Relaxed crystal structures

GdMnGe (Pnma), relaxed in r2SCAN:
{"group": "Pnma", "cell": {"a": 7.195, "b": 4.184, "c": 8.157}, "sites": [["Gd", "4c", 0.0213, 0.25, 0.1754], ["Mn", "4c", 0.1436, 0.25, 0.5576], ["Ge", "4c", 0.2778, 0.25, 0.8774]]}

Mn2ZnGe (P4/mmm), relaxed in r2SCAN:
{"group": "P4/mmm", "cell": {"a": 3.927, "c": 3.647}, "sites": [["Mn", "2e", 0, 0.5, 0.5], ["Zn", "1a", 0, 0, 0], ["Ge", "1c", 0.5, 0.5, 0]]}

Mn2CuGe (P4/mmm), relaxed in r2SCAN:
{"group": "P4/mmm", "cell": {"a": 3.852, "c": 3.735}, "sites": [["Mn", "2e", 0, 0.5, 0.5], ["Cu", "1a", 0, 0, 0], ["Ge", "1c", 0.5, 0.5, 0]]}

Mn2PdGe (P4/mmm), relaxed in r2SCAN:
{"group": "P4/mmm", "cell": {"a": 3.984, "c": 3.734}, "sites": [["Mn", "2e", 0, 0.5, 0.5], ["Pd", "1a", 0, 0, 0], ["Ge", "1c", 0.5, 0.5, 0]]}

Mn2AuGe (P4/mmm), relaxed in r2SCAN:
{"group": "P4/mmm", "cell": {"a": 4.099, "c": 3.798}, "sites": [["Mn", "2e", 0, 0.5, 0.5], ["Au", "1a", 0, 0, 0], ["Ge", "1c", 0.5, 0.5, 0]]}

LiMn2Ge (P4/mmm), relaxed in r2SCAN:
{"group": "P4/mmm", "cell": {"a": 3.914, "c": 3.768}, "sites": [["Mn", "2e", 0, 0.5, 0.5], ["Li", "1a", 0, 0, 0], ["Ge", "1c", 0.5, 0.5, 0]]}

LiMn2Ge (Cmcm), relaxed in r2SCAN:
{"group": "Cmcm", "cell": {"a": 5.572, "b": 9.488, "c": 4.325}, "sites": [["Mn", "8g", 0.256, 0.0831, 0.25], ["Li", "4c", 0, 0.8344, 0.25], ["Ge", "4c", 0, 0.3308, 0.25]]}

LiMn2Ge (Cmcm), relaxed in PBE:
{"group": "Cmcm", "cell": {"a": 5.324, "b": 9.346, "c": 4.252}, "sites": [["Mn", "8g", 0.2519, 0.0735, 0.25], ["Li", "4c", 0, 0.8271, 0.25], ["Ge", "4c", 0, 0.3277, 0.25]]}

MgMn2Ge (Cmcm), relaxed in r2SCAN:
{"group": "Cmcm", "cell": {"a": 5.721, "b": 10.026, "c": 4.396}, "sites": [["Mn", "8g", 0.2601, 0.0753, 0.25], ["Mg", "4c", 0, 0.8318, 0.25], ["Ge", "4c", 0, 0.3387, 0.25]]}
